Relaxed structures from a DFT study of F on O's site in GeO2 (P3121)

They can include metastable forms, forms that only their symmetry keeps from distorting, and reference structures, such as a clean host or a free molecule. Many lattices were held, and may come from another functional. Learned potentials proposed many of the starting structures, and made any amorphous part.

A supercell with the defect (1 F, 42 Ge and 83 O atoms, net moment 1 μB), relaxed in HSE06:
126
Lattice="-2.4936 4.3191 -11.3491 12.4682 -4.3191 0 -9.9746 -8.6383 0" pbc="T T T"
Ge -3.624 -6.294 -11.331
Ge 1.399 -6.277 -11.324
Ge 3.843 -1.947 -11.319
F -6.209 -0.37 -11.18
O -1.742 -0.448 -10.87
O -4.272 -4.759 -10.832
O -9.212 -4.721 -10.827
O 0.786 -4.736 -10.81
O 3.246 -0.386 -10.831
O 8.216 -0.42 -10.826
O 1.23 -7.356 -9.969
O -3.766 -7.35 -9.955
O -1.274 -3.048 -10.006
O -6.213 -2.949 -10.034
O -3.738 1.291 -9.998
O 1.227 1.319 -9.98
O 3.612 -2.977 -9.936
Ge -5.247 -4.3 -9.463
Ge -0.23 -4.324 -9.452
Ge -2.719 -0.019 -9.491
Ge 2.249 0.014 -9.457
Ge 4.563 -4.372 -9.38
Ge -10.209 -4.336 -9.449
Ge 7.233 -0.021 -9.442
O -3.763 -1.304 -8.964
O -1.256 2.989 -8.95
O -6.297 -5.573 -8.927
O -1.244 -5.639 -8.943
O 1.206 -1.266 -8.92
O 6.214 -1.325 -8.926
O 3.392 -5.514 -8.691
O -1.731 -8.239 -8.087
O -9.217 -3.938 -8.074
O -4.263 -3.887 -8.089
O 0.708 -3.87 -8.061
O -1.723 0.379 -8.117
O 3.24 0.442 -8.088
O 5.592 -3.902 -8.007
Ge -6.136 -6.654 -7.563
Ge -1.118 -6.699 -7.567
Ge 6.308 -2.395 -7.552
Ge -3.643 -2.347 -7.573
Ge 1.345 -2.337 -7.553
Ge -1.121 1.919 -7.582
Ge 3.771 -6.706 -7.483
O -4.492 -6.894 -7.054
O 7.955 -2.678 -7.056
O -7.009 -2.557 -7.085
O 0.518 -6.921 -7.023
O -2.007 -2.588 -7.044
O 2.981 -2.57 -7.025
O 0.512 1.691 -7.038
O -6.989 -6.011 -6.185
O -1.981 -6.034 -6.206
O 10.47 -1.76 -6.221
O -4.509 -1.699 -6.209
O 0.486 -1.693 -6.178
O 5.492 -1.68 -6.18
O 3.009 -6.193 -6.004
Ge -8.629 -6.264 -5.667
Ge -3.621 -6.266 -5.682
Ge 6.314 -6.252 -5.699
Ge 8.827 -1.994 -5.714
Ge -1.155 -1.939 -5.671
Ge 3.853 -1.924 -5.662
Ge 1.327 -6.303 -5.608
O -1.784 -9.084 -5.252
O 3.186 -9.057 -5.162
O -4.241 -4.731 -5.16
O 0.763 -4.729 -5.143
O 5.712 -4.722 -5.142
O -1.783 -0.41 -5.141
O 3.241 -0.382 -5.144
O -8.748 -7.312 -4.28
O -3.73 -7.338 -4.311
O -6.287 -3.023 -4.342
O -1.288 -3.018 -4.306
O 3.71 -2.991 -4.29
O 8.706 -2.992 -4.288
O 1.137 -7.382 -4.249
Ge -2.714 -8.668 -3.844
Ge 2.24 -8.641 -3.758
Ge -5.245 -4.302 -3.803
Ge -0.239 -4.296 -3.785
Ge 4.725 -4.302 -3.77
Ge 9.717 -4.301 -3.755
Ge 2.253 0.023 -3.769
O -6.255 -5.608 -3.253
O -1.22 -5.642 -3.284
O 1.23 -1.283 -3.257
O 6.227 -1.294 -3.259
O 1.238 -9.952 -3.226
O 3.694 -5.588 -3.225
O 8.673 -5.583 -3.223
O -1.618 -8.308 -2.531
O -6.722 -8.211 -2.397
O 3.289 -8.223 -2.431
O -4.248 -3.884 -2.439
O 0.742 -3.884 -2.408
O 5.732 -3.895 -2.407
O 10.734 -3.91 -2.394
Ge -0.944 -6.799 -2.016
Ge 1.381 -11.017 -1.858
Ge -6.094 -6.675 -1.888
Ge 3.886 -6.684 -1.886
Ge -3.637 -2.36 -1.876
Ge 1.37 -2.351 -1.888
Ge 6.364 -2.365 -1.891
O 0.692 -6.963 -1.465
O 3.03 -11.234 -1.35
O -4.425 -6.911 -1.437
O 5.537 -6.901 -1.388
O -1.982 -2.585 -1.39
O 3.01 -2.592 -1.373
O 7.998 -2.624 -1.361
O -1.759 -6.285 -0.564
O 0.514 -10.367 -0.491
O -4.466 -10.333 -0.526
O -6.919 -6.05 -0.482
O 3.072 -6.061 -0.473
O 7.997 -6.094 -0.461
O 0.513 -1.699 -0.519
Ge -3.42 -6.374 -0.141
Ge 1.412 -6.296 -0.015
Ge -1.129 -1.948 -0.01
Ge 3.869 -1.939 -0.004
